Relaxed structures: Fm-3m Pt(110) on P42/mnm Ti2N(111)

6 cells of Pt(110) on 2 of Ti2N(111), with [1-1-1] along [1-10]; the film is strained by +2.4% and −4.2% in the plane and +2.1% along its normal. The learned potential PET-MAD placed the film on the substrate, for up to three pairs of terminations. DFT then relaxed up to 6 Å on each side of the interface, with the rest of the substrate held and the rest of the film rigid, and the same atoms of each slab alone.

The interface (N24Pt54Ti48), relaxed in r2SCAN+rVV10:
126
Lattice="4.2061 5.5662 0 -7.3661 5.5662 0 0 0 38.4" pbc="T T F"
N 0.509 3.985 6.5
N -1.071 9.551 6.5
N -3.906 7.32 7.217
N 1.88 7.32 7.217
Ti -2.333 6.129 7.3
Ti 3.453 6.129 7.3
Ti -1.064 3.398 7.437
Ti -5.141 5.658 7.436
Ti 0.646 5.658 7.436
Ti -2.644 8.964 7.437
Ti -3.966 2.997 7.513
Ti 1.82 2.997 7.513
N -6.806 5.144 8.504
N -1.02 5.144 8.504
Ti -3.871 7.296 9.43
Ti 1.915 7.296 9.43
Ti 0.589 1.337 9.616
N 1.834 2.984 9.598
Ti -2.708 4.633 9.616
Ti 3.078 4.633 9.616
Ti -0.991 6.904 9.616
N 0.254 8.55 9.598
Ti -5.585 4.221 9.886
Ti 0.202 4.221 9.886
N -1.045 0.792 10.782
N -2.625 6.358 10.782
Ti -3.874 2.927 11.698
Ti 1.912 2.927 11.698
Ti -0.981 2.52 11.911
N -5.519 4.171 11.911
N 0.267 4.17 11.911
Ti -4.272 5.821 11.911
Ti 1.514 5.821 11.911
Ti -2.561 8.086 11.911
Ti -7.165 5.414 12.124
Ti -1.379 5.414 12.124
N -2.626 1.984 13.053
N -4.206 7.551 13.053
Ti -5.454 4.121 13.982
Ti 0.332 4.121 13.982
Ti -2.57 3.728 14.159
N -7.092 5.367 14.216
N -1.311 5.363 14.201
Ti -5.838 7.018 14.199
Ti -0.053 7.011 14.189
Ti -4.136 9.282 14.182
Ti -1.353 1.051 14.399
Ti -2.943 6.624 14.396
N 1.585 3.198 15.333
N -0.01 8.747 15.306
Ti -7.023 5.323 16.323
Ti -1.283 5.261 16.288
Ti -4.181 4.936 16.405
N -1.281 1.002 16.466
Ti -0.024 2.655 16.503
Ti 1.647 4.934 16.471
N -2.891 6.546 16.469
Ti -1.617 8.195 16.487
Ti -2.875 2.303 16.587
Ti -4.51 7.815 16.638
N 0.032 4.338 17.647
N -5.733 4.421 17.678
Ti -2.966 6.369 18.535
N -2.847 2.254 18.59
Ti 0.137 6.195 18.561
Ti 2.87 6.473 18.56
N -4.573 7.772 18.662
Ti -3.132 9.295 18.688
Ti -4.361 3.531 18.886
Ti -1.578 3.815 18.888
Ti -5.812 6.209 19.015
Ti 1.422 3.669 19.132
Pt -1.434 7.417 20.062
Pt -0.243 2.228 20.502
Pt -3.907 5.135 20.632
Pt 3.633 5.103 20.638
Pt -0.245 5.038 20.783
Pt -3.982 7.895 20.789
Pt -2.248 3.568 21.914
Pt 1.731 6.488 21.92
Pt -5.894 6.39 22.042
Pt -1.792 9.235 22.006
Pt 1.589 3.725 22.129
Pt -2.072 6.419 22.332
Pt -0.415 2.276 23.418
Pt 0.021 7.855 23.444
Pt -4.069 5.01 23.49
Pt 3.654 5.087 23.46
Pt -3.932 7.873 23.532
Pt -0.188 5.083 23.578
Pt -2.22 3.662 24.891
Pt 1.628 3.673 24.94
Pt -5.937 6.447 24.896
Pt 1.828 6.47 24.897
Pt -1.866 9.232 24.878
Pt -2.058 6.451 24.981
Pt -0.393 2.263 26.351
Pt -4.076 5.046 26.351
Pt -0.219 5.046 26.351
Pt 3.639 5.046 26.351
Pt -3.902 7.829 26.351
Pt -0.044 7.829 26.351
Pt -2.234 3.654 27.745
Pt 1.623 3.654 27.745
Pt -5.918 6.437 27.745
Pt -2.06 6.437 27.745
Pt 1.797 6.437 27.745
Pt -1.886 9.22 27.745
Pt -0.392 2.263 29.171
Pt -4.075 5.046 29.171
Pt -0.217 5.046 29.171
Pt 3.64 5.046 29.171
Pt -3.901 7.829 29.171
Pt -0.043 7.829 29.171
Pt -2.231 3.652 30.656
Pt 1.626 3.652 30.656
Pt -5.914 6.435 30.656
Pt -2.057 6.436 30.656
Pt 1.8 6.435 30.656
Pt -1.883 9.219 30.656
Pt -0.39 2.258 31.908
Pt -4.073 5.041 31.908
Pt -0.216 5.041 31.908
Pt 3.642 5.041 31.908
Pt -3.899 7.824 31.908
Pt -0.042 7.824 31.908

The strained slab of Fm-3m Pt(110) alone (Pt54), relaxed in r2SCAN+rVV10:
54
Lattice="4.2061 5.5662 0 -7.3661 5.5662 0 0 0 25.6" pbc="T T F"
Pt -0.403 2.27 7.259
Pt -4.087 5.053 7.259
Pt -0.229 5.053 7.259
Pt 3.628 5.053 7.259
Pt -3.912 7.836 7.259
Pt -0.055 7.836 7.259
Pt -2.246 3.661 8.497
Pt 1.612 3.661 8.497
Pt -5.929 6.444 8.497
Pt -2.071 6.444 8.497
Pt 1.786 6.444 8.497
Pt -1.897 9.227 8.497
Pt -0.405 2.269 9.995
Pt -4.088 5.052 9.995
Pt -0.231 5.052 9.995
Pt 3.627 5.052 9.995
Pt -3.914 7.835 9.995
Pt -0.056 7.835 9.995
Pt -2.247 3.661 11.381
Pt 1.611 3.661 11.381
Pt -5.93 6.445 11.381
Pt -2.072 6.445 11.381
Pt 1.785 6.444 11.381
Pt -1.898 9.228 11.381
Pt -0.405 2.272 12.806
Pt -4.088 5.055 12.806
Pt -0.23 5.055 12.806
Pt 3.627 5.055 12.806
Pt -3.913 7.838 12.806
Pt -0.056 7.838 12.806
Pt -2.246 3.662 14.2
Pt 1.611 3.663 14.2
Pt -5.929 6.446 14.2
Pt -2.072 6.446 14.2
Pt 1.786 6.446 14.2
Pt -1.897 9.229 14.2
Pt -0.403 2.271 15.626
Pt -4.086 5.054 15.626
Pt -0.229 5.054 15.626
Pt 3.628 5.054 15.626
Pt -3.912 7.838 15.626
Pt -0.055 7.837 15.626
Pt -2.243 3.661 17.111
Pt 1.614 3.661 17.111
Pt -5.926 6.444 17.111
Pt -2.069 6.444 17.111
Pt 1.789 6.444 17.111
Pt -1.894 9.227 17.111
Pt -0.402 2.266 18.363
Pt -4.085 5.049 18.363
Pt -0.228 5.049 18.363
Pt 3.63 5.049 18.363
Pt -3.91 7.832 18.363
Pt -0.053 7.832 18.363
